Relaxed surfaces of MgSb2TiO8 (Cmm2)

Miller indices refer to the conventional cell with roughly a = 6.6 Å, b = 6.5 Å, c = 6.1 Å. A slab's termination, or an adsorbate's site, needn't be the most stable one. Unless it was free, the lattice is the bulk crystal's, which may come from another functional.

A (100) slab (4 Mg, 32 O, 8 Sb and 4 Ti atoms), relaxed in r2SCAN:
48
Lattice="6.1869 0 0 0 6.4733 0 0 0 27.2463" pbc="T T F"
O 6.16 0 7.263
O 3.066 0 7.365
Ti 1.474 0 8.294
Sb 4.628 0 8.532
O 1.605 1.982 8.52
O 4.564 2.014 8.493
O 1.605 4.492 8.52
O 4.564 4.459 8.493
Mg 0.008 3.237 8.802
Sb 3.049 3.237 8.795
O 6.148 0 9.77
O 3.117 0 9.914
O 3.091 3.237 10.726
O 6.147 3.237 10.792
Mg 0.014 0 11.796
Sb 3.056 0 11.881
O 1.612 1.322 11.954
O 4.579 1.279 11.976
O 1.612 5.152 11.954
O 4.579 5.195 11.976
Ti 1.389 3.237 12.094
Sb 4.617 3.237 12.051
O 3.069 3.237 13.31
O 6.158 3.237 13.298
O 3.069 0 13.936
O 6.158 0 13.948
Ti 1.389 0 15.152
Sb 4.617 0 15.195
O 1.612 1.915 15.292
O 4.579 1.958 15.27
O 4.579 4.515 15.27
O 1.612 4.558 15.292
Sb 3.056 3.237 15.365
Mg 0.014 3.237 15.451
O 3.091 0 16.52
O 6.147 0 16.454
O 3.117 3.237 17.332
O 6.148 3.237 17.477
Mg 0.008 0 18.444
Sb 3.049 0 18.451
O 1.605 1.255 18.727
Sb 4.628 3.237 18.714
O 1.605 5.218 18.727
O 4.564 1.222 18.753
O 4.564 5.251 18.753
Ti 1.474 3.237 18.952
O 3.066 3.237 19.882
O 6.16 3.237 19.983
